Relaxed structures from a DFT study of H2Se adsorbed on bare Cu(111)

They can include metastable forms and reference structures, such as a clean host or a free molecule. Learned potentials proposed many of the starting structures, and made any amorphous part.

A slab (Cu64H2Se), relaxed in r2SCAN+rVV10 with the first 32 atoms held:
67
Lattice="10.07 0 0 -5.035 8.7209 0 0 0 23" pbc="T T F"
Cu 0 1.454 5
Cu 2.518 1.454 5
Cu 5.035 1.454 5
Cu 7.553 1.454 5
Cu -1.259 3.634 5
Cu 1.259 3.634 5
Cu 3.776 3.634 5
Cu 6.294 3.634 5
Cu -2.518 5.814 5
Cu 0 5.814 5
Cu 2.518 5.814 5
Cu 5.035 5.814 5
Cu -3.776 7.994 5
Cu -1.259 7.994 5
Cu 1.259 7.994 5
Cu 3.776 7.994 5
Cu 1.259 0.727 7.056
Cu 3.776 0.727 7.056
Cu 6.294 0.727 7.056
Cu 8.811 0.727 7.056
Cu 0 2.907 7.056
Cu 2.518 2.907 7.056
Cu 5.035 2.907 7.056
Cu 7.553 2.907 7.056
Cu -1.259 5.087 7.056
Cu 1.259 5.087 7.056
Cu 3.776 5.087 7.056
Cu 6.294 5.087 7.056
Cu -2.518 7.267 7.056
Cu 0 7.267 7.056
Cu 2.518 7.267 7.056
Cu 5.035 7.267 7.056
Cu 2.48 0.022 9.096
Cu 4.996 0.021 9.092
Cu 7.516 0.02 9.094
Cu 10.037 0.022 9.091
Cu 1.223 2.198 9.092
Cu 3.739 2.2 9.092
Cu 6.257 2.201 9.097
Cu 8.775 2.201 9.1
Cu -0.036 4.381 9.094
Cu 2.479 4.396 9.118
Cu 4.998 4.382 9.095
Cu 7.516 4.382 9.098
Cu -1.297 6.564 9.092
Cu 1.233 6.556 9.114
Cu 3.726 6.556 9.118
Cu 6.258 6.563 9.092
Cu -0.046 1.48 11.135
Cu 2.472 1.478 11.129
Cu 4.988 1.48 11.133
Cu 7.506 1.484 11.132
Cu 1.201 3.642 11.11
Cu 3.741 3.643 11.115
Cu -1.308 3.659 11.133
Cu 6.251 3.659 11.13
Cu -2.563 5.841 11.134
Cu -0.068 5.835 11.109
Cu 5.009 5.84 11.115
Cu -3.82 8.021 11.129
Cu -1.306 8.021 11.125
Cu 1.206 8.043 11.109
Cu 3.74 8.04 11.109
Cu 2.469 5.842 11.228
Se 2.456 5.853 13.709
H 1.035 5.575 13.98
H 2.249 7.289 13.97

A slab (Cu64H2Se), relaxed in r2SCAN+rVV10 with the first 32 atoms held:
67
Lattice="10.07 0 0 -5.035 8.7209 0 0 0 23" pbc="T T F"
Cu 0 1.454 5
Cu 2.518 1.454 5
Cu 5.035 1.454 5
Cu 7.553 1.454 5
Cu -1.259 3.634 5
Cu 1.259 3.634 5
Cu 3.776 3.634 5
Cu 6.294 3.634 5
Cu -2.518 5.814 5
Cu 0 5.814 5
Cu 2.518 5.814 5
Cu 5.035 5.814 5
Cu -3.776 7.994 5
Cu -1.259 7.994 5
Cu 1.259 7.994 5
Cu 3.776 7.994 5
Cu 1.259 0.727 7.056
Cu 3.776 0.727 7.056
Cu 6.294 0.727 7.056
Cu 8.811 0.727 7.056
Cu 0 2.907 7.056
Cu 2.518 2.907 7.056
Cu 5.035 2.907 7.056
Cu 7.553 2.907 7.056
Cu -1.259 5.087 7.056
Cu 1.259 5.087 7.056
Cu 3.776 5.087 7.056
Cu 6.294 5.087 7.056
Cu -2.518 7.267 7.056
Cu 0 7.267 7.056
Cu 2.518 7.267 7.056
Cu 5.035 7.267 7.056
Cu 2.478 0.021 9.091
Cu 4.998 0.02 9.096
Cu 7.518 0.022 9.094
Cu 10.032 0.021 9.096
Cu 1.221 2.199 9.092
Cu 3.739 2.201 9.098
Cu 6.256 2.201 9.1
Cu 8.775 2.199 9.093
Cu -0.038 4.394 9.114
Cu 2.481 4.382 9.093
Cu 4.999 4.382 9.097
Cu 7.516 4.382 9.094
Cu -1.283 6.554 9.119
Cu 1.209 6.556 9.118
Cu 3.741 6.564 9.091
Cu 6.255 6.565 9.09
Cu -0.046 1.479 11.128
Cu 2.47 1.48 11.133
Cu 4.988 1.484 11.132
Cu 7.506 1.481 11.136
Cu -1.32 3.644 11.109
Cu 1.227 3.643 11.109
Cu 3.734 3.659 11.13
Cu 6.243 3.659 11.134
Cu -2.587 5.839 11.11
Cu 2.493 5.841 11.111
Cu 4.988 5.842 11.132
Cu -3.825 8.022 11.127
Cu -1.314 8.04 11.115
Cu 1.221 8.039 11.114
Cu 3.732 8.022 11.13
Cu -0.045 5.837 11.229
Se -0.053 5.818 13.712
H -1.047 4.759 13.97
H 1.05 4.878 13.98

A slab (Cu64H2Se), relaxed in r2SCAN+rVV10 with the first 32 atoms held:
67
Lattice="10.07 0 0 -5.035 8.7209 0 0 0 23" pbc="T T F"
Cu 0 1.454 5
Cu 2.518 1.454 5
Cu 5.035 1.454 5
Cu 7.553 1.454 5
Cu -1.259 3.634 5
Cu 1.259 3.634 5
Cu 3.776 3.634 5
Cu 6.294 3.634 5
Cu -2.518 5.814 5
Cu 0 5.814 5
Cu 2.518 5.814 5
Cu 5.035 5.814 5
Cu -3.776 7.994 5
Cu -1.259 7.994 5
Cu 1.259 7.994 5
Cu 3.776 7.994 5
Cu 1.259 0.727 7.056
Cu 3.776 0.727 7.056
Cu 6.294 0.727 7.056
Cu 8.811 0.727 7.056
Cu 0 2.907 7.056
Cu 2.518 2.907 7.056
Cu 5.035 2.907 7.056
Cu 7.553 2.907 7.056
Cu -1.259 5.087 7.056
Cu 1.259 5.087 7.056
Cu 3.776 5.087 7.056
Cu 6.294 5.087 7.056
Cu -2.518 7.267 7.056
Cu 0 7.267 7.056
Cu 2.518 7.267 7.056
Cu 5.035 7.267 7.056
Cu 2.477 0.021 9.091
Cu 4.998 0.02 9.094
Cu 7.519 0.021 9.093
Cu 10.033 0.022 9.095
Cu 1.221 2.199 9.092
Cu 3.739 2.201 9.097
Cu 6.257 2.202 9.1
Cu 8.775 2.199 9.094
Cu -0.038 4.396 9.119
Cu 2.481 4.38 9.093
Cu 4.998 4.382 9.098
Cu 7.516 4.381 9.095
Cu -1.284 6.555 9.116
Cu 1.21 6.556 9.115
Cu 3.741 6.564 9.092
Cu 6.256 6.564 9.091
Cu -0.046 1.479 11.128
Cu 2.47 1.479 11.133
Cu 4.987 1.484 11.133
Cu 7.506 1.479 11.136
Cu -1.319 3.645 11.114
Cu 1.226 3.644 11.114
Cu 3.733 3.658 11.131
Cu 6.243 3.659 11.134
Cu -2.586 5.835 11.111
Cu 2.493 5.836 11.109
Cu 4.988 5.842 11.133
Cu -3.825 8.021 11.126
Cu -1.314 8.041 11.109
Cu 1.221 8.041 11.109
Cu 3.732 8.021 11.128
Cu -0.046 5.844 11.229
Se -0.056 5.869 13.715
H 1.109 6.733 13.98
H -0.975 6.993 13.97

A slab (Cu64H2Se), relaxed in rev-vdW-DF2 with the first 32 atoms held:
67
Lattice="10.204 0 0 -5.102 8.8369 0 0 0 23.3059" pbc="T T F"
Cu 0 1.473 5.066
Cu 2.551 1.473 5.066
Cu 5.102 1.473 5.066
Cu 7.653 1.473 5.066
Cu -1.276 3.682 5.066
Cu 1.276 3.682 5.066
Cu 3.826 3.682 5.066
Cu 6.378 3.682 5.066
Cu -2.551 5.891 5.066
Cu 0 5.891 5.066
Cu 2.551 5.891 5.066
Cu 5.102 5.891 5.066
Cu -3.826 8.1 5.066
Cu -1.276 8.1 5.066
Cu 1.276 8.1 5.066
Cu 3.826 8.1 5.066
Cu 1.276 0.737 7.15
Cu 3.826 0.737 7.15
Cu 6.378 0.737 7.15
Cu 8.928 0.737 7.15
Cu 0 2.946 7.15
Cu 2.551 2.946 7.15
Cu 5.102 2.946 7.15
Cu 7.653 2.946 7.15
Cu -1.276 5.155 7.15
Cu 1.276 5.155 7.15
Cu 3.826 5.155 7.15
Cu 6.378 5.155 7.15
Cu -2.551 7.364 7.15
Cu 0 7.364 7.15
Cu 2.552 7.364 7.15
Cu 5.102 7.364 7.15
Cu 2.514 0.019 9.21
Cu 5.069 0.019 9.211
Cu 7.623 0.021 9.21
Cu 10.169 0.02 9.215
Cu 1.241 2.227 9.21
Cu 3.792 2.228 9.216
Cu 6.344 2.229 9.218
Cu 8.896 2.225 9.21
Cu 2.517 4.438 9.213
Cu 5.068 4.438 9.216
Cu 7.62 4.437 9.212
Cu -0.035 4.453 9.236
Cu -1.298 6.641 9.233
Cu 1.228 6.641 9.236
Cu 3.794 6.649 9.21
Cu 6.343 6.649 9.21
Cu -0.04 1.495 11.278
Cu 2.509 1.496 11.281
Cu 5.061 1.5 11.281
Cu 7.613 1.496 11.283
Cu -1.328 3.688 11.256
Cu 1.245 3.688 11.26
Cu 3.788 3.704 11.279
Cu 6.333 3.704 11.281
Cu -2.613 5.91 11.255
Cu 2.53 5.914 11.26
Cu 5.061 5.916 11.281
Cu -3.868 8.125 11.274
Cu -1.323 8.145 11.255
Cu 1.244 8.143 11.256
Cu 3.787 8.125 11.278
Cu -0.044 5.916 11.375
Se -0.021 5.904 13.902
H -1.427 5.495 14.178
H -0.365 7.327 14.177

A slab (Cu64H2Se), relaxed in vdW-DF2 with the first 32 atoms held:
67
Lattice="10.6168 0 0 -5.3084 9.1944 0 0 0 24.2489" pbc="T T F"
Cu 0 1.533 5.271
Cu 2.655 1.533 5.271
Cu 5.308 1.533 5.271
Cu 7.963 1.533 5.271
Cu -1.327 3.831 5.271
Cu 1.327 3.831 5.271
Cu 3.981 3.831 5.271
Cu 6.636 3.831 5.271
Cu -2.655 6.13 5.271
Cu 0 6.13 5.271
Cu 2.655 6.13 5.271
Cu 5.308 6.13 5.271
Cu -3.981 8.428 5.271
Cu -1.327 8.428 5.271
Cu 1.327 8.428 5.271
Cu 3.981 8.428 5.271
Cu 1.327 0.766 7.439
Cu 3.981 0.766 7.439
Cu 6.636 0.766 7.439
Cu 9.289 0.766 7.439
Cu 0 3.065 7.439
Cu 2.655 3.065 7.439
Cu 5.308 3.065 7.439
Cu 7.963 3.065 7.439
Cu -1.327 5.363 7.439
Cu 1.327 5.363 7.439
Cu 3.981 5.363 7.439
Cu 6.636 5.363 7.439
Cu -2.655 7.662 7.439
Cu 0 7.662 7.439
Cu 2.655 7.662 7.439
Cu 5.308 7.662 7.439
Cu 2.627 0.014 9.579
Cu 5.285 0.014 9.581
Cu 7.942 0.015 9.579
Cu 10.592 0.014 9.587
Cu 1.302 2.31 9.579
Cu 3.957 2.312 9.587
Cu 6.611 2.313 9.588
Cu 9.267 2.309 9.579
Cu -0.025 4.627 9.611
Cu 2.631 4.611 9.582
Cu 5.284 4.612 9.587
Cu 7.939 4.61 9.581
Cu -1.339 6.903 9.609
Cu 1.289 6.903 9.611
Cu 3.959 6.912 9.579
Cu 6.609 6.913 9.579
Cu -0.024 1.544 11.742
Cu 2.629 1.546 11.744
Cu 7.939 1.546 11.744
Cu 5.284 1.55 11.744
Cu -1.363 3.828 11.718
Cu 1.315 3.827 11.719
Cu 3.96 3.843 11.743
Cu 6.608 3.844 11.744
Cu -2.701 6.139 11.716
Cu 2.652 6.142 11.719
Cu 5.284 6.145 11.745
Cu -4.007 8.443 11.739
Cu 3.959 8.443 11.742
Cu -1.359 8.464 11.716
Cu 1.312 8.46 11.718
Cu -0.026 6.145 11.848
Se 0.04 6.104 14.691
H -1.372 5.717 14.959
H -0.274 7.534 14.96

A slab (Cu64H2Se), relaxed in RPBE with the first 32 atoms held:
67
Lattice="10.3882 0 0 -5.1941 8.9965 0 0 0 23.7268" pbc="T T F"
Cu 0 1.5 5.158
Cu 2.598 1.5 5.158
Cu 5.194 1.5 5.158
Cu 7.792 1.5 5.158
Cu -1.299 3.749 5.158
Cu 1.299 3.749 5.158
Cu 3.895 3.749 5.158
Cu 6.493 3.749 5.158
Cu -2.598 5.998 5.158
Cu 0 5.998 5.158
Cu 2.598 5.998 5.158
Cu 5.194 5.998 5.158
Cu -3.895 8.247 5.158
Cu -1.299 8.247 5.158
Cu 1.299 8.247 5.158
Cu 3.895 8.247 5.158
Cu 1.299 0.75 7.279
Cu 3.895 0.75 7.279
Cu 6.493 0.75 7.279
Cu 9.089 0.75 7.279
Cu 0 2.999 7.279
Cu 2.598 2.999 7.279
Cu 5.194 2.999 7.279
Cu 7.792 2.999 7.279
Cu -1.299 5.248 7.279
Cu 1.299 5.248 7.279
Cu 3.895 5.248 7.279
Cu 6.493 5.248 7.279
Cu -2.598 7.497 7.279
Cu 0 7.497 7.279
Cu 2.598 7.497 7.279
Cu 5.194 7.497 7.279
Cu 2.561 0.019 9.373
Cu 5.16 0.02 9.375
Cu 7.759 0.02 9.373
Cu 10.353 0.02 9.377
Cu 1.263 2.268 9.372
Cu 3.86 2.269 9.378
Cu 6.458 2.269 9.38
Cu 9.056 2.267 9.373
Cu -0.036 4.535 9.404
Cu 2.563 4.518 9.375
Cu 5.16 4.519 9.378
Cu 7.757 4.518 9.375
Cu -1.32 6.76 9.403
Cu 1.248 6.76 9.404
Cu 3.862 6.769 9.372
Cu 6.458 6.769 9.373
Cu -0.042 1.522 11.471
Cu 2.554 1.523 11.473
Cu 5.152 1.527 11.474
Cu 7.75 1.523 11.476
Cu -1.352 3.757 11.454
Cu 1.267 3.756 11.455
Cu 3.857 3.771 11.471
Cu 6.447 3.771 11.474
Cu -2.659 6.017 11.454
Cu 2.575 6.021 11.454
Cu 5.152 6.023 11.473
Cu -3.939 8.272 11.467
Cu -1.347 8.29 11.454
Cu 1.264 8.288 11.454
Cu 3.855 8.272 11.471
Cu -0.045 6.023 11.606
Se 0.051 5.973 14.276
H -1.282 5.401 14.597
H -0.438 7.335 14.607

The free adsorbate (H2Se), relaxed in rev-vdW-DF2:
3
H2Se
Se 0.009 0.692 0.058
H -1.053 -0.33 -0.058
H 1.044 -0.362 -0.001

The free adsorbate (H2Se), relaxed in vdW-DF2:
3
H2Se
Se 0.009 0.691 0.058
H -1.061 -0.329 -0.058
H 1.052 -0.361 0

The free adsorbate (H2Se), relaxed in RPBE:
3
H2Se
Se 0.009 0.693 0.058
H -1.054 -0.33 -0.058
H 1.045 -0.362 -0.001
